Relaxed structures: Pnma Ni2Si(100) on Im-3m W(110)

3 cells of Ni2Si(100) on 11 of W(110), with [001] along [3-3-1]; the film is strained by +2.3% and −2.3% in the plane and +0.2% along its normal. The learned potential PET-MAD placed the film on the substrate, for up to three pairs of terminations. DFT then relaxed up to 6 Å on each side of the interface, with the rest of the substrate held and the rest of the film rigid, and the same atoms of each slab alone.

The interface (60 Ni, 30 Si and 66 W atoms), relaxed in r2SCAN+rVV10:
156
Lattice="-6.3832 2.5792 0 -4.5594 -10.3168 0 0 0 38.4" pbc="T T F"
W -6.382 -9.024 7.193
W -10.03 -6.445 7.193
W -7.294 -6.445 7.193
W -4.559 -6.445 7.193
W -8.206 -3.866 7.193
W -5.47 -3.866 7.193
W -2.735 -3.866 7.193
W -6.382 -1.287 7.193
W -3.647 -1.287 7.193
W -0.911 -1.287 7.193
W -4.559 1.292 7.193
W -4.558 -10.315 9.345
W -8.206 -7.736 9.345
W -5.47 -7.736 9.345
W -9.118 -5.157 9.345
W -6.382 -5.157 9.345
W -3.646 -5.157 9.345
W -7.294 -2.578 9.345
W -4.558 -2.578 9.345
W -1.823 -2.578 9.345
W -5.47 0.001 9.345
W -2.734 0.001 9.345
W -6.383 -9.027 11.572
W -10.031 -6.448 11.572
W -7.295 -6.448 11.572
W -4.559 -6.448 11.572
W -8.207 -3.869 11.572
W -5.471 -3.869 11.572
W -2.736 -3.869 11.572
W -6.383 -1.29 11.572
W -3.647 -1.29 11.572
W -0.912 -1.29 11.572
W -4.559 1.29 11.572
W -8.211 -7.748 13.801
W -5.476 -7.743 13.796
W -9.115 -5.157 13.793
W -6.377 -5.154 13.797
W -3.644 -5.151 13.81
W -7.288 -2.573 13.815
W -4.554 -2.574 13.825
W -1.823 -2.584 13.828
W -5.474 -0.006 13.826
W -2.736 -0.013 13.823
W -0.007 -0.01 13.808
W -7.291 -6.462 15.995
W -4.562 -6.457 16.021
W -10.04 -6.443 15.988
W -8.197 -3.861 16.014
W -5.464 -3.876 16.046
W -6.402 -9.029 16.058
W -2.733 -3.876 16.082
W -6.374 -1.29 16.087
W -3.641 -1.3 16.104
W -0.919 -1.288 16.077
W -4.549 1.275 16.051
W -8.218 -7.717 18.245
W -10.886 -7.629 18.175
W -9.067 -5.181 18.151
W -6.427 -5.181 18.198
W -5.52 -7.732 18.285
W -3.688 -5.274 18.259
W -4.575 -2.687 18.312
W -7.276 -2.573 18.304
W -1.813 -2.546 18.32
W -5.439 -0.02 18.282
W -2.722 0.029 18.412
Ni -2.616 -4.092 20.049
Ni -3.842 -7.581 20.142
Ni -0.561 -1.11 20.065
Ni -5.432 -4.626 20.314
Ni -4.017 -1.483 20.29
Ni -7.256 -8.341 20.37
Ni -7.965 -3.833 20.407
Ni -6.568 -0.884 20.412
Si -7.585 -6.048 20.572
Si -5.268 -9.23 20.72
Ni -9.486 -7.338 20.667
Si -4.637 0.704 20.759
Si -2.046 -2.298 21.241
Si -3.635 -5.676 21.259
Si -6.047 -2.735 21.408
Ni -5.65 -6.88 21.569
Ni -2.453 -0.105 21.637
Ni -3.996 -3.417 21.973
Ni -9.409 -5.263 22.316
Ni -8.046 -1.905 22.319
Ni -6.409 1.523 22.346
Ni -6.511 -4.713 22.602
Ni -4.808 -0.947 22.612
Ni -7.881 -7.996 22.68
Ni -5.526 -8.957 23.091
Ni -4.062 -5.522 23.435
Ni -2.495 -2.051 23.441
Si -9.845 -7.179 23.556
Si -6.768 -0.331 23.62
Si -8.322 -3.792 23.65
Si -5.976 -6.799 23.777
Si -2.878 0.178 23.807
Ni -6.401 -2.532 24.132
Si -4.321 -3.353 24.151
Ni -8.008 -5.97 24.265
Ni -4.924 0.987 24.258
Ni -3.966 -7.636 24.739
Ni -2.277 -4.193 24.79
Ni -0.858 -0.665 24.751
Ni -7.182 -8.27 25.141
Ni -5.755 -4.871 25.151
Ni -4.184 -1.316 25.158
Ni -9.506 -7.338 25.875
Ni -7.986 -3.899 25.875
Ni -6.466 -0.46 25.875
Si -5.218 -9.078 26.061
Si -3.699 -5.638 26.061
Si -2.179 -2.2 26.061
Si -7.651 -6.069 26.45
Si -6.132 -2.63 26.45
Si -4.612 0.809 26.45
Ni -5.554 -6.915 26.65
Ni -4.035 -3.476 26.65
Ni -2.515 -0.037 26.65
Ni -9.703 -5.21 27.258
Ni -8.184 -1.771 27.258
Ni -6.664 1.668 27.258
Ni -7.716 -8.083 27.614
Ni -6.196 -4.644 27.614
Ni -4.677 -1.205 27.614
Ni -5.51 -8.951 28.367
Si -9.779 -7.213 28.42
Ni -3.99 -5.512 28.367
Si -8.259 -3.774 28.42
Ni -2.47 -2.073 28.367
Si -6.739 -0.336 28.42
Ni -7.933 -5.952 28.91
Ni -6.413 -2.513 28.91
Ni -4.894 0.926 28.91
Si -5.81 -6.789 28.969
Si -4.29 -3.35 28.969
Si -2.77 0.089 28.969
Ni -3.724 -7.649 29.765
Ni -2.204 -4.21 29.765
Ni -0.684 -0.771 29.765
Ni -7.384 -8.173 30.109
Ni -5.864 -4.734 30.109
Ni -4.344 -1.295 30.109
Ni -9.56 -7.313 30.697
Ni -8.041 -3.874 30.697
Ni -6.521 -0.435 30.697
Si -5.291 -9.046 30.838
Si -3.771 -5.607 30.838
Si -2.251 -2.169 30.838
Si -7.693 -6.051 31.185
Si -6.173 -2.612 31.185
Si -4.654 0.827 31.185
Ni -5.589 -6.881 31.287
Ni -4.069 -3.442 31.287
Ni -2.549 -0.003 31.287

The strained slab of Pnma Ni2Si(100) alone (60 Ni and 30 Si atoms), relaxed in r2SCAN+rVV10:
90
Lattice="-6.3832 2.5792 0 -4.5594 -10.3168 0 0 0 25.6" pbc="T T F"
Ni -3.585 -7.752 7.163
Ni -2.066 -4.312 7.163
Ni -0.546 -0.874 7.163
Ni -7.43 -8.235 7.43
Ni -5.91 -4.796 7.429
Ni -4.388 -1.356 7.429
Si -5.352 -9.061 7.87
Si -3.832 -5.622 7.872
Si -2.312 -2.183 7.874
Si -7.785 -6.064 7.953
Si -6.264 -2.626 7.951
Si -4.745 0.813 7.959
Ni -9.64 -7.331 8.252
Ni -8.119 -3.892 8.251
Ni -6.6 -0.455 8.251
Ni -5.649 -6.912 8.593
Ni -4.13 -3.473 8.594
Ni -2.608 -0.034 8.596
Ni -9.748 -5.23 9.507
Ni -8.229 -1.791 9.507
Ni -6.707 1.645 9.507
Ni -7.86 -8.009 9.831
Ni -6.341 -4.572 9.831
Ni -4.82 -1.132 9.832
Ni -5.571 -8.953 10.262
Ni -4.051 -5.513 10.264
Ni -2.531 -2.074 10.266
Si -9.864 -7.211 10.655
Si -8.344 -3.773 10.655
Si -6.824 -0.335 10.656
Si -5.957 -6.759 10.841
Si -4.437 -3.32 10.841
Si -2.917 0.12 10.843
Ni -8.023 -5.936 11.315
Ni -6.503 -2.498 11.315
Ni -4.983 0.942 11.314
Ni -3.982 -7.578 11.862
Ni -2.462 -4.139 11.862
Ni -0.941 -0.7 11.862
Ni -7.209 -8.281 12.228
Ni -5.69 -4.843 12.228
Ni -4.17 -1.404 12.228
Ni -9.525 -7.345 12.948
Ni -8.005 -3.906 12.948
Ni -6.485 -0.467 12.948
Si -5.238 -9.085 13.134
Si -3.718 -5.646 13.134
Si -2.198 -2.207 13.134
Si -7.671 -6.076 13.523
Si -6.151 -2.637 13.523
Si -4.631 0.802 13.523
Ni -5.574 -6.921 13.723
Ni -4.054 -3.483 13.723
Ni -2.534 -0.044 13.723
Ni -9.723 -5.217 14.331
Ni -8.203 -1.778 14.331
Ni -6.683 1.661 14.331
Ni -7.735 -8.09 14.687
Ni -6.216 -4.651 14.687
Ni -4.696 -1.212 14.687
Ni -5.529 -8.958 15.44
Ni -4.009 -5.519 15.44
Ni -2.489 -2.08 15.44
Si -9.798 -7.22 15.493
Si -8.278 -3.781 15.493
Si -6.759 -0.343 15.493
Si -5.829 -6.796 16.042
Ni -7.953 -5.959 15.983
Si -4.309 -3.357 16.042
Ni -6.433 -2.52 15.983
Si -2.789 0.082 16.042
Ni -4.913 0.919 15.983
Ni -3.743 -7.656 16.838
Ni -2.223 -4.217 16.838
Ni -0.704 -0.778 16.838
Ni -7.403 -8.18 17.182
Ni -5.884 -4.741 17.182
Ni -4.364 -1.302 17.182
Ni -9.58 -7.32 17.77
Ni -8.06 -3.881 17.77
Ni -6.54 -0.442 17.77
Si -5.31 -9.053 17.911
Si -3.79 -5.614 17.911
Si -2.271 -2.176 17.911
Si -7.712 -6.058 18.258
Si -6.193 -2.619 18.258
Si -4.673 0.82 18.258
Ni -5.608 -6.888 18.36
Ni -4.088 -3.449 18.36
Ni -2.568 -0.01 18.36

The interface (60 Ni, 30 Si and 66 W atoms), relaxed in r2SCAN+rVV10:
156
Lattice="-6.3832 2.5792 0 -4.5594 -10.3168 0 0 0 38.4" pbc="T T F"
W -6.382 -9.024 7.146
W -10.03 -6.445 7.146
W -7.294 -6.445 7.146
W -4.559 -6.445 7.146
W -8.206 -3.866 7.146
W -5.47 -3.866 7.146
W -2.735 -3.866 7.146
W -6.382 -1.287 7.146
W -3.647 -1.287 7.146
W -0.911 -1.287 7.146
W -4.559 1.292 7.146
W -4.558 -10.315 9.297
W -8.206 -7.736 9.297
W -5.47 -7.736 9.297
W -9.118 -5.157 9.297
W -6.382 -5.157 9.297
W -3.646 -5.157 9.297
W -7.294 -2.578 9.297
W -4.558 -2.578 9.297
W -1.823 -2.578 9.297
W -5.47 0.001 9.297
W -2.734 0.001 9.297
W -6.383 -9.027 11.525
W -10.031 -6.448 11.525
W -7.295 -6.448 11.525
W -4.559 -6.448 11.525
W -8.207 -3.869 11.525
W -5.471 -3.869 11.525
W -2.736 -3.869 11.525
W -6.383 -1.29 11.525
W -3.647 -1.29 11.525
W -0.912 -1.29 11.525
W -4.559 1.29 11.525
W -9.127 -5.17 13.746
W -6.379 -5.155 13.736
W -3.639 -5.155 13.745
W -5.474 -7.751 13.757
W -8.22 -7.747 13.762
W -7.295 -2.571 13.754
W -4.546 -2.564 13.765
W -1.819 -2.571 13.784
W -5.475 0.004 13.785
W -2.734 -0.004 13.789
W -0.007 -0.011 13.783
W -7.311 -6.457 15.931
W -4.548 -6.459 15.936
W -8.218 -3.87 15.941
W -5.461 -3.875 15.926
W -6.386 -9.049 16.011
W -10.056 -6.452 16.031
W -2.711 -3.868 16.018
W -6.387 -1.278 16.015
W -3.642 -1.313 16.034
W -4.579 1.296 16.034
W -0.913 -1.292 16.116
W -6.383 -5.166 18.01
W -8.167 -7.664 18.148
W -5.489 -7.691 18.169
W -9.131 -5.162 18.218
W -3.64 -5.199 18.164
W -4.601 -2.672 18.158
W -7.294 -2.627 18.167
W -5.426 0.019 18.243
W -2.769 -0.018 18.237
W -1.832 -2.605 18.42
W -4.586 -10.282 18.473
Si -6.186 -1.434 20.131
Ni -6.643 -8.867 20.19
Si -8.973 -8.525 20.231
Ni -5.222 -5.595 20.222
Si -7.454 -4.681 20.197
Ni -3.83 -1.757 20.236
Si -3.56 -3.977 20.385
Si -4.671 -7.785 20.542
Si -1.821 -0.769 20.526
Ni -9.091 -6.269 20.582
Ni -8.052 -2.538 20.674
Ni -6.287 0.741 20.672
Ni -5.587 -3.359 21.308
Ni -6.872 -6.828 21.476
Ni -3.816 0.133 21.57
Ni -1.996 -2.808 21.737
Ni -4.905 -9.777 21.762
Ni -3.442 -6.322 21.8
Ni -6.045 -1.105 22.419
Ni -9.014 -7.998 22.504
Ni -7.543 -4.571 22.465
Si -6.897 -8.843 22.638
Si -5.435 -5.387 22.61
Si -3.985 -1.986 22.63
Si -9.396 -5.839 22.904
Si -7.871 -2.389 22.984
Si -6.341 1.052 22.992
Ni -5.094 -7.581 23.224
Ni -3.593 -4.153 23.2
Ni -2.077 -0.726 23.237
Ni -7.363 -6.651 23.902
Ni -5.839 -3.207 23.86
Ni -4.348 0.206 23.923
Ni -10.735 -7.283 24.247
Ni -9.218 -3.874 24.248
Ni -7.704 -0.43 24.238
Ni -6.635 -8.967 24.897
Ni -5.111 -5.525 24.88
Ni -3.599 -2.098 24.891
Si -8.735 -8.128 25.095
Si -7.208 -4.689 25.095
Si -5.698 -1.258 25.106
Si -4.785 -7.695 25.497
Si -3.265 -4.256 25.497
Si -1.745 -0.817 25.497
Ni -9.071 -5.953 25.68
Ni -7.551 -2.514 25.68
Ni -6.031 0.925 25.68
Ni -6.832 -6.877 26.343
Ni -5.312 -3.438 26.343
Ni -3.792 0.001 26.343
Ni -4.933 -9.672 26.689
Ni -3.413 -6.234 26.689
Ni -1.893 -2.795 26.689
Ni -9.05 -8.012 27.337
Ni -7.53 -4.573 27.337
Ni -6.01 -1.134 27.337
Si -6.954 -8.847 27.601
Si -5.435 -5.408 27.601
Si -3.915 -1.969 27.601
Si -9.371 -5.846 27.949
Si -7.852 -2.407 27.949
Si -6.332 1.032 27.949
Ni -5.097 -7.582 28.2
Ni -3.577 -4.143 28.2
Ni -2.058 -0.704 28.2
Ni -7.351 -6.674 28.764
Ni -5.832 -3.235 28.764
Ni -4.312 0.204 28.764
Ni -4.452 -9.859 29.057
Ni -2.932 -6.42 29.057
Ni -1.412 -2.982 29.057
Ni -6.703 -8.983 29.88
Ni -5.183 -5.544 29.88
Ni -3.663 -2.105 29.88
Ni -9.153 -5.965 30.324
Ni -7.633 -2.526 30.324
Ni -6.114 0.913 30.324
Si -8.807 -8.147 30.501
Si -7.287 -4.708 30.501
Si -5.767 -1.269 30.501
Si -4.877 -7.696 30.575
Si -3.357 -4.257 30.575
Si -1.837 -0.818 30.575
Ni -6.94 -6.878 31.128
Ni -5.42 -3.439 31.128
Ni -3.9 0 31.128
Ni -4.686 -9.801 31.372
Ni -3.166 -6.362 31.372
Ni -1.646 -2.923 31.372

The strained slab of Pnma Ni2Si(100) alone (60 Ni and 30 Si atoms), relaxed in r2SCAN+rVV10:
90
Lattice="-6.3832 2.5792 0 -4.5594 -10.3168 0 0 0 25.6" pbc="T T F"
Ni -6.711 -8.934 7.247
Ni -5.191 -5.495 7.247
Ni -3.671 -2.057 7.247
Si -8.845 -8.099 7.269
Si -7.325 -4.659 7.269
Si -5.805 -1.221 7.269
Si -4.861 -7.672 7.647
Si -3.342 -4.233 7.647
Si -1.822 -0.794 7.647
Ni -9.143 -5.933 7.759
Ni -7.623 -2.494 7.758
Ni -6.103 0.944 7.758
Ni -6.96 -6.793 8.338
Ni -5.441 -3.354 8.338
Ni -3.921 0.085 8.338
Ni -4.847 -9.704 8.716
Ni -3.327 -6.265 8.716
Ni -1.808 -2.826 8.716
Ni -9.015 -8.009 9.541
Ni -7.495 -4.57 9.541
Ni -5.976 -1.131 9.541
Si -6.909 -8.849 9.577
Si -5.389 -5.41 9.577
Si -3.87 -1.972 9.577
Si -9.359 -5.827 10.034
Si -7.839 -2.388 10.034
Si -6.319 1.051 10.034
Ni -5.088 -7.574 10.172
Ni -3.568 -4.136 10.172
Ni -2.048 -0.697 10.172
Ni -7.321 -6.687 10.874
Ni -5.801 -3.248 10.874
Ni -4.282 0.191 10.874
Ni -4.36 -9.866 11.236
Ni -2.841 -6.427 11.236
Ni -1.321 -2.988 11.237
Ni -6.629 -8.975 11.866
Ni -5.11 -5.536 11.866
Ni -3.59 -2.097 11.866
Si -8.725 -8.137 12.083
Si -7.205 -4.698 12.083
Si -5.685 -1.259 12.083
Si -4.782 -7.697 12.483
Si -3.262 -4.258 12.483
Si -1.742 -0.819 12.483
Ni -9.068 -5.955 12.665
Ni -7.548 -2.516 12.665
Ni -6.028 0.923 12.665
Ni -6.828 -6.879 13.328
Ni -5.309 -3.44 13.328
Ni -3.789 -0.001 13.328
Ni -4.93 -9.675 13.674
Ni -3.41 -6.236 13.674
Ni -1.89 -2.797 13.674
Ni -9.046 -8.014 14.323
Ni -7.526 -4.575 14.323
Ni -6.007 -1.136 14.323
Si -6.951 -8.849 14.587
Si -5.431 -5.41 14.587
Si -3.912 -1.971 14.587
Si -9.368 -5.848 14.934
Si -7.848 -2.409 14.934
Si -6.329 1.03 14.934
Ni -5.094 -7.584 15.185
Ni -3.574 -4.145 15.185
Ni -2.054 -0.706 15.185
Ni -7.348 -6.676 15.749
Ni -5.828 -3.237 15.749
Ni -4.309 0.202 15.749
Ni -4.449 -9.861 16.043
Ni -2.929 -6.422 16.043
Ni -1.409 -2.984 16.043
Ni -6.699 -8.985 16.865
Ni -5.18 -5.546 16.865
Ni -3.66 -2.107 16.865
Ni -9.15 -5.967 17.31
Ni -7.63 -2.528 17.31
Ni -6.11 0.911 17.31
Si -8.804 -8.149 17.486
Si -7.284 -4.71 17.486
Si -5.764 -1.271 17.486
Si -4.874 -7.698 17.56
Si -3.354 -4.259 17.56
Si -1.834 -0.82 17.56
Ni -6.937 -6.88 18.113
Ni -5.417 -3.441 18.113
Ni -3.897 -0.002 18.113
Ni -4.682 -9.803 18.358
Ni -3.162 -6.364 18.358
Ni -1.643 -2.925 18.358

The interface (60 Ni, 30 Si and 66 W atoms), relaxed in r2SCAN+rVV10:
156
Lattice="-6.3832 2.5792 0 -4.5594 -10.3168 0 0 0 38.4" pbc="T T F"
W -6.382 -9.024 7.091
W -10.03 -6.445 7.091
W -7.294 -6.445 7.091
W -4.559 -6.445 7.091
W -8.206 -3.866 7.091
W -5.47 -3.866 7.091
W -2.735 -3.866 7.091
W -6.382 -1.287 7.091
W -3.647 -1.287 7.091
W -0.911 -1.287 7.091
W -4.559 1.292 7.091
W -4.558 -10.315 9.242
W -8.206 -7.736 9.242
W -5.47 -7.736 9.242
W -9.118 -5.157 9.242
W -6.382 -5.157 9.242
W -3.646 -5.157 9.242
W -7.294 -2.578 9.242
W -4.558 -2.578 9.242
W -1.823 -2.578 9.242
W -5.47 0.001 9.242
W -2.734 0.001 9.242
W -6.383 -9.027 11.47
W -10.031 -6.448 11.47
W -7.295 -6.448 11.47
W -4.559 -6.448 11.47
W -8.207 -3.869 11.47
W -5.471 -3.869 11.47
W -2.736 -3.869 11.47
W -6.383 -1.29 11.47
W -3.647 -1.29 11.47
W -0.912 -1.29 11.47
W -4.559 1.29 11.47
W -4.558 -10.313 13.704
W -8.206 -7.738 13.705
W -5.47 -7.732 13.715
W -9.118 -5.152 13.713
W -6.375 -5.156 13.71
W -3.649 -5.158 13.713
W -7.294 -2.575 13.711
W -4.557 -2.574 13.713
W -1.828 -2.579 13.709
W -5.468 0 13.711
W -2.733 0.001 13.708
W -10.04 -6.43 15.932
W -7.282 -6.439 15.93
W -8.206 -3.87 15.946
W -5.467 -3.851 15.947
W -2.735 -3.863 15.927
W -6.37 -1.282 15.945
W -0.921 -1.278 15.924
W -4.541 1.278 15.926
W -6.384 -9.025 15.964
W -4.553 -6.442 15.98
W -3.655 -1.283 15.978
W -4.575 -10.309 18.061
W -8.168 -7.725 18.06
W -6.396 -5.192 18.13
W -3.596 -5.12 18.141
W -7.3 -2.559 18.134
W -1.812 -2.557 18.07
W -9.162 -5.231 18.192
W -4.551 -2.557 18.214
W -5.432 0.094 18.18
W -5.487 -7.703 18.3
W -2.727 -0.002 18.347
Ni -8.223 -3.984 20.012
Ni -6.753 -0.944 19.972
Ni -9.581 -7.484 20.105
Ni -5.522 -9.346 20.334
Ni -7.408 -6.296 20.256
Ni -4.393 -5.915 20.319
Si -5.982 -4.282 20.349
Si -0.697 -1.246 20.256
Si -7.592 -8.593 20.427
Ni -2.693 -2.373 20.37
Si -4.69 -1.518 20.634
Si -2.426 -4.542 20.696
Si -3.687 -8.017 20.815
Ni -5.039 0.635 21.113
Ni -6.784 -2.623 21.564
Ni -2.702 -0.293 21.716
Ni -5.821 -7.32 21.78
Ni -4.315 -3.727 21.79
Ni -7.364 -0.231 22.205
Ni -10.534 -7.403 22.298
Ni -9.054 -3.925 22.255
Ni -6.648 -4.855 22.591
Ni -8.164 -8.276 22.651
Ni -5.121 -1.38 22.889
Si -8.548 -6.098 23.001
Si -3.006 -2.205 23.043
Si -6.116 -9.119 23.096
Si -4.617 -5.689 23.072
Si -5.489 0.838 23.352
Ni -2.612 -4.41 23.632
Ni -4.218 -7.872 23.698
Si -6.919 -2.759 23.713
Ni -1.196 -0.937 23.756
Ni -6.579 -6.875 24.174
Ni -3.469 -0.027 24.229
Ni -4.862 -3.533 24.266
Ni -9.72 -7.548 24.632
Ni -8.322 -4.296 24.607
Ni -6.764 -0.666 24.659
Ni -5.686 -9.254 25.343
Ni -4.167 -5.815 25.343
Ni -2.647 -2.377 25.343
Si -7.782 -8.415 25.529
Si -6.263 -4.976 25.529
Si -4.743 -1.537 25.529
Si -3.832 -7.986 25.918
Si -2.312 -4.547 25.918
Si -0.793 -1.108 25.918
Ni -8.118 -6.244 26.1
Ni -6.598 -2.805 26.1
Ni -5.078 0.634 26.1
Ni -5.884 -7.13 26.709
Ni -4.364 -3.691 26.709
Ni -2.844 -0.253 26.709
Ni -10.295 -7.414 27.11
Ni -8.776 -3.975 27.11
Ni -7.256 -0.536 27.11
Ni -8.07 -8.287 27.791
Ni -6.55 -4.849 27.791
Ni -5.031 -1.41 27.791
Si -5.97 -9.133 27.86
Si -4.45 -5.694 27.86
Si -2.931 -2.255 27.86
Ni -4.108 -7.878 28.448
Si -8.378 -6.121 28.417
Ni -2.588 -4.439 28.448
Si -6.858 -2.682 28.417
Ni -1.068 -1 28.448
Si -5.338 0.757 28.417
Ni -6.331 -6.976 29.118
Ni -4.811 -3.537 29.118
Ni -3.291 -0.098 29.118
Ni -9.803 -7.558 29.613
Ni -8.283 -4.119 29.613
Ni -6.763 -0.68 29.613
Ni -5.651 -9.28 30.1
Ni -4.131 -5.842 30.1
Ni -2.612 -2.403 30.1
Si -7.677 -8.45 30.731
Si -3.771 -8.018 30.739
Si -6.158 -5.011 30.731
Si -2.251 -4.579 30.739
Si -4.638 -1.572 30.731
Si -0.731 -1.14 30.739
Ni -8.052 -6.25 30.78
Ni -6.532 -2.811 30.78
Ni -5.013 0.628 30.78
Ni -5.789 -7.194 31.413
Ni -4.269 -3.755 31.413
Ni -2.749 -0.316 31.413

The strained slab of Pnma Ni2Si(100) alone (60 Ni and 30 Si atoms), relaxed in r2SCAN+rVV10:
90
Lattice="-6.3832 2.5792 0 -4.5594 -10.3168 0 0 0 25.6" pbc="T T F"
Ni -9.876 -7.86 7.03
Ni -8.356 -4.421 7.031
Ni -6.836 -0.982 7.031
Si -3.856 -8.253 7.64
Si -2.337 -4.814 7.642
Si -0.817 -1.376 7.64
Ni -5.76 -9.491 7.687
Si -7.874 -8.691 7.673
Ni -4.24 -6.052 7.687
Si -6.354 -5.251 7.674
Ni -2.72 -2.612 7.687
Si -4.835 -1.813 7.674
Ni -8.208 -6.512 8.316
Ni -6.688 -3.073 8.316
Ni -5.168 0.366 8.316
Ni -5.956 -7.367 8.853
Ni -4.436 -3.928 8.853
Ni -2.916 -0.489 8.853
Ni -10.45 -7.617 9.356
Ni -8.931 -4.179 9.357
Ni -7.411 -0.74 9.357
Ni -8.191 -8.541 9.965
Ni -6.671 -5.102 9.965
Ni -5.151 -1.663 9.965
Si -6.08 -9.362 10.085
Si -4.56 -5.923 10.085
Si -3.04 -2.484 10.085
Si -8.576 -6.341 10.522
Si -7.056 -2.902 10.522
Si -5.536 0.537 10.522
Ni -4.273 -8.082 10.767
Ni -2.753 -4.644 10.766
Ni -1.234 -1.205 10.766
Ni -6.545 -7.196 11.354
Ni -5.025 -3.757 11.354
Ni -3.505 -0.318 11.354
Ni -9.904 -7.82 11.771
Ni -8.384 -4.382 11.771
Ni -6.864 -0.942 11.771
Ni -5.804 -9.494 12.432
Ni -4.284 -6.055 12.432
Ni -2.764 -2.616 12.432
Si -7.9 -8.654 12.617
Si -6.38 -5.215 12.617
Si -4.86 -1.777 12.617
Si -3.95 -8.225 13.006
Si -2.43 -4.786 13.006
Si -0.91 -1.347 13.006
Ni -8.236 -6.483 13.189
Ni -6.716 -3.044 13.189
Ni -5.196 0.395 13.189
Ni -6.001 -7.37 13.797
Ni -4.481 -3.931 13.797
Ni -2.962 -0.492 13.797
Ni -10.413 -7.653 14.199
Ni -8.893 -4.214 14.199
Ni -7.373 -0.776 14.199
Si -6.088 -9.372 14.948
Ni -8.188 -8.527 14.88
Si -4.568 -5.933 14.948
Ni -6.668 -5.088 14.88
Si -3.048 -2.494 14.948
Ni -5.148 -1.649 14.88
Ni -4.225 -8.117 15.536
Si -8.495 -6.36 15.505
Ni -2.706 -4.678 15.536
Si -6.976 -2.921 15.505
Ni -1.186 -1.24 15.536
Si -5.456 0.518 15.505
Ni -6.449 -7.215 16.206
Ni -4.929 -3.776 16.206
Ni -3.409 -0.337 16.206
Ni -9.92 -7.797 16.702
Ni -8.4 -4.358 16.702
Ni -6.881 -0.919 16.702
Ni -5.769 -9.52 17.188
Ni -4.249 -6.081 17.188
Ni -2.729 -2.642 17.188
Si -7.795 -8.689 17.82
Si -3.888 -8.257 17.827
Si -6.275 -5.25 17.82
Si -2.369 -4.818 17.827
Si -4.755 -1.811 17.82
Si -0.849 -1.379 17.827
Ni -8.17 -6.489 17.869
Ni -6.65 -3.05 17.869
Ni -5.13 0.389 17.869
Ni -5.906 -7.433 18.502
Ni -4.386 -3.994 18.502
Ni -2.867 -0.555 18.502
